Relaxed point defects in PtLi5Zr6Cu24 (P-4m2)

Each is one defect in a periodic cell, named by the atoms that it adds and removes. Nearby atoms may have rearranged, and its site needn't be the most stable one. Unless it was free, the lattice is the bulk crystal's, which may come from another functional.

One Li vacancy (Cu96Li19Pt4Zr24), relaxed in PBEsol:
143
Lattice="9.6979 0 0 9.6979 9.6979 0 19.3957 0 20.6562" pbc="T T T"
Pt 4.846 4.83 0.004
Pt 9.703 4.83 0.004
Cu 7.274 1.213 0.887
Cu 7.274 3.616 0.891
Cu 12.123 3.559 0.908
Cu 7.274 6.053 0.883
Cu 12.123 6.053 0.879
Cu 12.123 8.521 0.87
Cu 16.972 8.468 0.887
Zr 4.792 2.4 1.621
Zr 9.757 2.4 1.621
Zr 9.716 7.277 1.609
Zr 14.531 7.277 1.609
Cu 3.608 0.069 2.502
Cu 10.941 0.069 2.502
Cu 8.484 4.836 2.571
Cu 10.922 4.828 2.565
Cu 13.324 4.828 2.565
Cu 15.763 4.836 2.571
Cu 15.758 9.695 2.563
Cu 18.186 9.695 2.563
Li 7.274 2.423 3.38
Cu 12.123 2.44 3.432
Li 12.123 7.277 3.403
Li 16.972 7.267 3.396
Cu 9.712 1.233 4.26
Cu 14.534 1.233 4.26
Cu 9.698 3.627 4.288
Cu 14.548 3.627 4.288
Cu 14.54 6.076 4.276
Cu 19.404 6.076 4.276
Cu 14.528 8.485 4.267
Cu 19.416 8.485 4.267
Zr 12.123 0.066 5.043
Zr 7.274 0.004 5.097
Zr 12.123 4.806 5.079
Zr 16.972 4.84 5.111
Cu 8.494 2.415 5.991
Cu 10.904 2.425 5.993
Cu 13.342 2.425 5.993
Cu 15.752 2.415 5.991
Cu 13.336 7.28 5.986
Cu 15.751 7.276 5.985
Cu 18.194 7.276 5.985
Cu 20.608 7.28 5.986
Li 19.407 9.696 6.843
Li 24.235 9.696 6.843
Li 14.542 4.85 6.852
Li 19.402 4.85 6.852
Cu 12.123 1.201 7.723
Cu 16.972 1.197 7.727
Cu 12.123 3.647 7.724
Cu 16.972 3.641 7.727
Cu 16.972 6.049 7.721
Cu 21.821 6.052 7.721
Cu 16.972 8.494 7.722
Cu 21.821 8.5 7.718
Zr 14.545 2.42 8.575
Zr 19.399 2.42 8.575
Zr 19.398 7.272 8.574
Zr 24.244 7.272 8.574
Cu 10.92 -0.001 9.446
Cu 13.326 -0.001 9.446
Cu 15.768 4.847 9.444
Cu 18.176 4.847 9.444
Cu 20.618 4.846 9.446
Cu 23.024 4.846 9.446
Cu 25.466 9.694 9.447
Cu 27.874 9.694 9.447
Li 12.123 2.422 10.314
Li 16.972 2.422 10.314
Li 16.972 7.271 10.313
Li 21.821 7.272 10.313
Cu 14.549 1.217 11.184
Cu 19.395 1.217 11.184
Cu 14.548 3.625 11.183
Cu 19.396 3.625 11.183
Cu 19.396 6.067 11.181
Cu 24.245 6.067 11.181
Cu 19.398 8.473 11.182
Cu 24.244 8.473 11.182
Zr 21.821 9.692 12.049
Zr 16.972 4.846 12.053
Zr 21.821 4.848 12.05
Zr 26.67 9.694 12.053
Cu 15.75 2.42 12.906
Cu 18.194 2.42 12.906
Cu 20.599 2.42 12.905
Cu 23.043 2.42 12.905
Cu 20.599 7.269 12.906
Cu 23.043 7.269 12.906
Cu 25.447 7.269 12.905
Cu 27.893 7.269 12.905
Li 19.397 4.843 13.78
Li 24.245 4.843 13.78
Li 24.244 9.692 13.781
Li 29.096 9.692 13.781
Cu 16.972 1.201 14.642
Cu 21.821 1.199 14.64
Cu 21.821 3.638 14.639
Cu 26.67 3.639 14.643
Cu 21.821 6.048 14.642
Cu 26.67 6.05 14.641
Cu 26.67 8.487 14.64
Cu 31.519 8.486 14.645
Zr 19.4 2.418 15.533
Zr 24.242 2.418 15.533
Zr 24.241 7.265 15.532
Zr 29.098 7.265 15.532
Cu 20.623 4.838 16.366
Cu 23.019 4.838 16.366
Cu 25.469 4.841 16.362
Cu 27.871 4.841 16.362
Cu 25.468 9.69 16.36
Cu 27.871 9.69 16.36
Cu 30.323 9.693 16.37
Cu 32.715 9.693 16.37
Li 26.67 7.261 17.25
Li 21.821 2.407 17.258
Li 26.67 2.412 17.252
Li 31.519 7.274 17.27
Cu 19.4 1.21 18.084
Cu 24.242 1.21 18.084
Cu 24.241 3.614 18.083
Cu 29.099 3.614 18.083
Cu 24.238 6.056 18.082
Cu 29.102 6.056 18.082
Cu 29.099 8.469 18.077
Cu 33.938 8.469 18.077
Zr 21.821 0.029 19.126
Zr 26.67 4.829 19.054
Zr 31.519 4.81 19.08
Zr 36.368 9.688 19.057
Cu 23.022 2.383 19.816
Cu 25.454 2.414 19.786
Cu 27.885 2.414 19.786
Cu 30.318 2.383 19.816
Cu 27.88 7.257 19.776
Cu 30.311 7.272 19.781
Cu 32.727 7.272 19.781
Cu 35.157 7.257 19.776
Pt 24.261 0.002 20.643
Pt 29.079 0.002 20.643

One Zr vacancy (Cu96Li20Pt4Zr23), relaxed in PBEsol:
143
Lattice="9.6979 0 0 9.6979 9.6979 0 19.3957 0 20.6562" pbc="T T T"
Cu 2.43 1.214 0.88
Cu 7.281 1.214 0.88
Cu 7.281 3.634 0.88
Cu 12.128 3.634 0.88
Cu 7.282 6.062 0.877
Cu 12.127 6.062 0.877
Cu 12.127 8.483 0.877
Cu 16.98 8.483 0.877
Zr 4.856 2.424 1.602
Zr 9.705 2.424 1.601
Zr 9.705 7.273 1.602
Zr 14.554 7.273 1.594
Cu 8.485 -0.001 2.582
Cu 10.925 -0.001 2.582
Cu 8.485 4.848 2.582
Cu 10.925 4.848 2.582
Cu 13.334 4.852 2.579
Cu 15.774 4.852 2.579
Cu 13.334 9.694 2.579
Cu 15.774 9.694 2.579
Li 7.282 2.424 3.408
Li 12.128 2.424 3.408
Li 12.132 7.273 3.403
Li 16.975 7.273 3.402
Cu 9.705 1.22 4.302
Cu 14.554 1.222 4.293
Cu 9.705 3.628 4.302
Cu 14.554 3.626 4.293
Cu 14.554 6.071 4.3
Cu 19.403 6.077 4.297
Cu 14.554 8.474 4.3
Cu 19.403 8.469 4.297
Zr 12.117 4.863 5.128
Zr 16.991 4.863 5.128
Zr 16.991 9.683 5.128
Zr 21.815 9.683 5.128
Cu 8.474 2.424 5.981
Cu 10.937 2.424 5.981
Cu 13.355 2.424 6.005
Cu 15.753 2.424 6.005
Cu 13.35 7.273 6.015
Cu 15.759 7.273 6.015
Cu 18.196 7.273 6.01
Cu 20.611 7.273 6.01
Li 14.554 0 6.871
Li 14.554 4.848 6.871
Li 9.706 0.198 7.013
Li 19.403 4.65 7.013
Cu 12.162 1.198 7.721
Cu 16.948 1.198 7.721
Cu 12.162 3.65 7.721
Cu 16.948 3.65 7.721
Cu 16.985 6.048 7.741
Cu 21.822 6.048 7.741
Cu 16.985 8.498 7.741
Cu 21.822 8.498 7.741
Zr 19.404 7.273 8.549
Zr 14.556 2.424 8.63
Zr 24.253 7.273 8.592
Cu 13.331 0.007 9.456
Cu 15.779 0.006 9.455
Cu 15.779 4.841 9.455
Cu 23.029 4.841 9.456
Cu 18.179 4.882 9.474
Cu 20.629 4.882 9.475
Cu 20.629 9.664 9.475
Cu 27.877 9.663 9.474
Li 17.173 2.424 10.182
Li 21.636 2.424 10.182
Li 16.98 7.273 10.321
Li 21.828 7.273 10.321
Cu 14.556 1.219 11.186
Cu 19.404 1.193 11.216
Cu 14.556 3.629 11.186
Cu 19.404 3.654 11.216
Cu 19.404 6.075 11.193
Cu 24.253 6.07 11.182
Cu 19.404 8.47 11.193
Cu 24.253 8.476 11.182
Zr 12.145 0.012 12.051
Zr 16.966 0.013 12.05
Zr 16.966 4.835 12.05
Zr 21.843 4.835 12.051
Cu 15.754 2.424 12.9
Cu 18.199 2.424 12.895
Cu 20.61 2.424 12.895
Cu 23.055 2.424 12.9
Cu 20.609 7.273 12.906
Cu 23.05 7.273 12.899
Cu 25.456 7.273 12.899
Cu 27.897 7.273 12.906
Li 19.404 0 13.773
Li 19.404 4.848 13.773
Li 24.253 4.851 13.778
Li 24.253 9.694 13.778
Cu 16.979 1.205 14.631
Cu 21.828 1.205 14.632
Cu 21.828 3.642 14.632
Cu 26.677 3.642 14.631
Cu 21.832 6.054 14.635
Cu 26.673 6.054 14.635
Cu 26.673 8.492 14.635
Cu 31.53 8.492 14.635
Zr 19.404 2.424 15.519
Zr 24.253 2.424 15.519
Zr 24.252 7.273 15.532
Zr 29.101 7.273 15.52
Cu 18.18 0 16.347
Cu 20.627 0 16.348
Cu 20.627 4.848 16.348
Cu 27.878 4.848 16.347
Cu 15.78 0.002 16.352
Cu 23.027 0.002 16.352
Cu 23.027 4.846 16.352
Cu 25.478 4.846 16.352
Li 21.828 2.424 17.238
Li 26.677 2.424 17.239
Li 26.678 7.273 17.24
Li 31.525 7.273 17.24
Cu 19.403 1.219 18.068
Cu 24.252 1.221 18.069
Cu 24.252 3.627 18.069
Cu 29.101 3.629 18.068
Cu 24.252 6.068 18.066
Cu 29.101 6.068 18.064
Cu 29.101 8.478 18.064
Cu 33.95 8.477 18.066
Zr 21.828 -0.001 19.045
Zr 26.675 4.849 19.045
Zr 31.526 4.849 19.045
Zr 36.373 9.697 19.045
Cu 23.036 2.424 19.771
Cu 25.467 2.424 19.771
Cu 27.886 2.424 19.768
Cu 30.315 2.424 19.768
Cu 27.887 7.273 19.766
Cu 30.314 7.273 19.766
Cu 32.735 7.273 19.768
Cu 35.164 7.273 19.769
Pt 24.252 0.001 20.65
Pt 24.252 4.846 20.65
Pt 29.1 4.85 20.653
Pt 29.1 9.696 20.653

One Pt vacancy (Cu96Li20Pt3Zr24), relaxed in PBEsol:
143
Lattice="9.6979 0 0 9.6979 9.6979 0 19.3957 0 20.6562" pbc="T T T"
Pt 14.541 4.846 0.008
Pt 9.689 4.85 0.001
Cu 9.726 9.685 0
Cu 2.406 1.211 0.876
Cu 7.269 3.582 0.906
Cu 12.118 3.631 0.887
Cu 7.264 6.073 0.888
Cu 12.116 6.069 0.887
Cu 12.1 8.489 0.88
Cu 16.975 8.551 0.866
Zr 4.844 2.417 1.603
Zr 9.704 2.459 1.632
Zr 9.678 7.27 1.625
Zr 14.551 7.287 1.612
Cu 6.074 0.057 2.521
Cu 8.461 0.079 2.488
Cu 3.624 0.006 2.572
Cu 10.893 0.012 2.552
Cu 8.466 4.843 2.573
Cu 13.323 4.849 2.579
Cu 15.761 4.838 2.574
Cu 10.911 4.854 2.579
Li 7.265 2.446 3.433
Li 12.122 2.433 3.407
Li 12.115 7.279 3.403
Li 16.961 7.288 3.402
Cu 9.674 1.24 4.268
Cu 14.552 1.24 4.273
Cu 9.692 3.641 4.301
Cu 14.537 3.64 4.303
Cu 14.542 6.086 4.286
Cu 19.384 6.091 4.283
Cu 14.546 8.491 4.282
Cu 19.374 8.496 4.271
Zr 7.265 0.024 5.096
Zr 12.113 0.006 5.115
Zr 12.115 4.857 5.129
Zr 16.962 4.863 5.124
Cu 8.485 2.433 6.01
Cu 10.894 2.422 6.002
Cu 13.334 2.424 6.006
Cu 15.743 2.433 6.013
Cu 13.334 7.282 6.003
Cu 15.745 7.289 6.001
Cu 18.179 7.292 5.996
Cu 20.59 7.287 5.998
Li 9.686 0.009 6.863
Li 14.541 0.009 6.863
Li 14.539 4.856 6.873
Li 19.387 4.857 6.869
Cu 12.114 1.206 7.739
Cu 16.963 1.211 7.742
Cu 12.113 3.649 7.74
Cu 16.964 3.656 7.743
Cu 16.964 6.063 7.738
Cu 21.809 6.059 7.738
Cu 16.963 8.508 7.734
Cu 21.811 8.502 7.737
Zr 14.537 2.428 8.6
Zr 19.388 2.429 8.599
Zr 19.386 7.28 8.592
Zr 24.237 7.281 8.593
Cu 10.91 0.004 9.462
Cu 13.317 0.004 9.462
Cu 15.76 0.006 9.461
Cu 18.166 0.006 9.461
Cu 15.759 4.857 9.46
Cu 18.167 4.857 9.461
Cu 20.608 4.855 9.46
Cu 23.015 4.856 9.459
Li 16.963 2.43 10.33
Li 21.811 2.43 10.331
Li 21.811 7.279 10.329
Li 26.661 7.281 10.327
Cu 14.537 1.225 11.198
Cu 19.389 1.225 11.198
Cu 14.539 3.634 11.198
Cu 19.387 3.634 11.198
Cu 19.388 6.075 11.196
Cu 24.235 6.075 11.196
Cu 19.387 8.482 11.198
Cu 24.237 8.482 11.197
Zr 12.114 0.003 12.068
Zr 16.963 0.004 12.065
Zr 16.964 4.855 12.064
Zr 21.811 4.855 12.066
Cu 15.742 2.427 12.918
Cu 18.185 2.428 12.919
Cu 20.589 2.429 12.92
Cu 23.034 2.427 12.919
Cu 20.589 7.277 12.92
Cu 23.035 7.278 12.919
Cu 25.44 7.279 12.918
Cu 27.883 7.278 12.919
Li 14.54 0.002 13.795
Li 19.386 0.002 13.794
Li 19.386 4.851 13.792
Li 24.237 4.852 13.79
Cu 16.965 1.207 14.656
Cu 21.81 1.209 14.656
Cu 21.812 3.646 14.654
Cu 26.661 3.646 14.65
Cu 21.812 6.057 14.653
Cu 26.662 6.055 14.652
Cu 26.663 8.494 14.658
Cu 31.508 8.495 14.655
Zr 19.383 2.426 15.545
Zr 24.24 2.427 15.539
Zr 24.241 7.273 15.538
Zr 29.082 7.273 15.541
Cu 15.769 0.003 16.381
Cu 18.16 0.002 16.387
Cu 20.608 0.003 16.376
Cu 23.014 0.001 16.37
Cu 20.61 4.848 16.373
Cu 23.014 4.849 16.37
Cu 25.463 4.846 16.374
Cu 27.858 4.846 16.377
Li 21.812 2.425 17.255
Li 26.66 2.418 17.267
Li 26.661 7.278 17.275
Li 31.511 7.268 17.253
Cu 19.377 1.208 18.117
Cu 24.244 1.221 18.092
Cu 24.246 3.624 18.093
Cu 29.076 3.62 18.095
Cu 24.245 6.064 18.089
Cu 29.077 6.065 18.093
Cu 29.084 8.482 18.099
Cu 33.941 8.474 18.083
Zr 31.541 9.696 19.034
Zr 26.631 0.03 19.102
Zr 26.662 4.822 19.082
Zr 31.51 4.843 19.052
Cu 23.02 2.425 19.779
Cu 25.463 2.39 19.83
Cu 27.869 2.368 19.848
Cu 30.286 2.407 19.792
Cu 27.875 7.3 19.797
Cu 30.295 7.285 19.786
Cu 32.718 7.266 19.779
Cu 35.154 7.28 19.789
Pt 24.217 0.01 20.652

One Cu vacancy (Cu95Li20Pt4Zr24), relaxed in PBEsol:
143
Lattice="9.6979 0 0 9.6979 9.6979 0 19.3957 0 20.6562" pbc="T T T"
Pt 9.705 4.867 0.009
Pt 9.705 9.68 0.009
Cu 2.389 1.222 0.832
Cu 12.087 3.627 0.832
Cu 7.28 1.217 0.87
Cu 7.28 3.632 0.87
Cu 7.264 6.064 0.88
Cu 12.118 6.062 0.881
Cu 12.118 8.485 0.881
Cu 16.962 8.483 0.88
Zr 9.733 2.424 1.527
Zr 4.822 2.424 1.58
Zr 9.691 7.273 1.603
Zr 14.538 7.273 1.607
Cu 3.62 0.008 2.57
Cu 6.063 0.008 2.571
Cu 8.475 0.006 2.576
Cu 10.913 0.006 2.569
Cu 8.475 4.843 2.576
Cu 10.913 4.842 2.569
Cu 13.318 4.841 2.57
Cu 15.761 4.841 2.571
Li 7.281 2.424 3.382
Li 12.11 2.424 3.392
Li 12.116 7.273 3.404
Li 16.966 7.273 3.406
Cu 9.698 1.229 4.281
Cu 14.542 1.227 4.286
Cu 9.698 3.62 4.281
Cu 14.542 3.622 4.286
Cu 14.545 6.071 4.29
Cu 19.393 6.071 4.292
Cu 14.545 8.475 4.29
Cu 19.393 8.476 4.292
Zr 7.27 0.004 5.12
Zr 12.121 0.004 5.119
Zr 12.121 4.845 5.119
Zr 16.968 4.845 5.12
Cu 8.491 2.424 6.005
Cu 10.902 2.424 6.008
Cu 13.341 2.424 6.009
Cu 15.751 2.424 6.008
Cu 13.341 7.273 6.006
Cu 15.752 7.273 6.008
Cu 18.189 7.273 6.009
Cu 20.601 7.273 6.007
Li 9.697 0.002 6.867
Li 14.546 0.001 6.869
Li 14.546 4.848 6.869
Li 19.395 4.847 6.867
Cu 12.122 1.203 7.743
Cu 16.972 1.202 7.743
Cu 12.122 3.646 7.743
Cu 16.972 3.647 7.743
Cu 16.971 6.051 7.742
Cu 21.82 6.051 7.741
Cu 16.971 8.496 7.742
Cu 21.82 8.496 7.741
Zr 14.549 2.424 8.595
Zr 19.396 2.424 8.596
Zr 19.395 7.273 8.592
Zr 24.246 7.273 8.592
Cu 13.327 0 9.462
Cu 15.768 -0.001 9.464
Cu 18.176 0.001 9.463
Cu 15.768 4.85 9.464
Cu 18.176 4.848 9.463
Cu 20.617 4.85 9.462
Cu 23.025 4.849 9.462
Cu 20.617 9.697 9.462
Li 12.124 2.424 10.329
Li 16.974 2.424 10.332
Li 21.822 7.273 10.329
Li 26.67 7.273 10.33
Cu 14.549 1.221 11.198
Cu 19.397 1.221 11.198
Cu 14.549 3.628 11.198
Cu 19.397 3.628 11.198
Cu 19.394 6.07 11.197
Cu 24.246 6.07 11.199
Cu 19.394 8.477 11.197
Cu 24.246 8.477 11.199
Zr 16.973 0.001 12.067
Zr 16.973 4.848 12.067
Zr 21.819 4.85 12.06
Zr 21.819 9.697 12.06
Cu 15.754 2.424 12.92
Cu 18.199 2.424 12.923
Cu 20.601 2.424 12.916
Cu 23.046 2.424 12.916
Cu 20.596 7.273 12.918
Cu 23.04 7.273 12.919
Cu 25.448 7.273 12.921
Cu 27.891 7.273 12.92
Li 14.548 0.001 13.787
Li 19.399 0.003 13.794
Li 19.399 4.846 13.794
Li 24.246 4.848 13.787
Cu 21.823 1.205 14.645
Cu 21.823 3.644 14.645
Cu 16.98 1.207 14.658
Cu 26.677 3.642 14.658
Cu 21.813 6.053 14.653
Cu 26.672 6.053 14.656
Cu 26.672 8.494 14.656
Cu 31.51 8.493 14.653
Zr 24.252 2.424 15.537
Zr 24.245 7.273 15.531
Zr 29.093 7.273 15.542
Zr 19.412 2.424 15.56
Cu 15.778 0.004 16.373
Cu 18.183 0.01 16.377
Cu 20.629 0.015 16.384
Cu 20.629 4.834 16.384
Cu 25.476 4.845 16.373
Cu 27.881 4.839 16.377
Cu 23.028 4.851 16.356
Cu 32.726 9.696 16.356
Li 21.833 2.424 17.226
Li 26.675 2.424 17.256
Li 26.667 7.273 17.254
Li 31.519 7.273 17.256
Cu 19.453 1.234 18.139
Cu 24.226 1.222 18.084
Cu 24.226 3.627 18.084
Cu 29.15 3.614 18.139
Cu 24.238 6.067 18.078
Cu 29.095 6.063 18.085
Cu 29.095 8.484 18.085
Cu 33.936 8.48 18.078
Zr 26.676 0.012 19.047
Zr 26.676 4.837 19.047
Zr 21.808 0 19.057
Zr 31.506 4.849 19.057
Cu 22.976 2.424 19.756
Cu 25.459 2.424 19.77
Cu 27.927 2.424 19.78
Cu 27.87 7.273 19.767
Cu 30.308 7.273 19.773
Cu 32.721 7.273 19.771
Cu 35.154 7.273 19.771
Pt 24.237 0.002 20.652
Pt 33.935 4.847 20.652
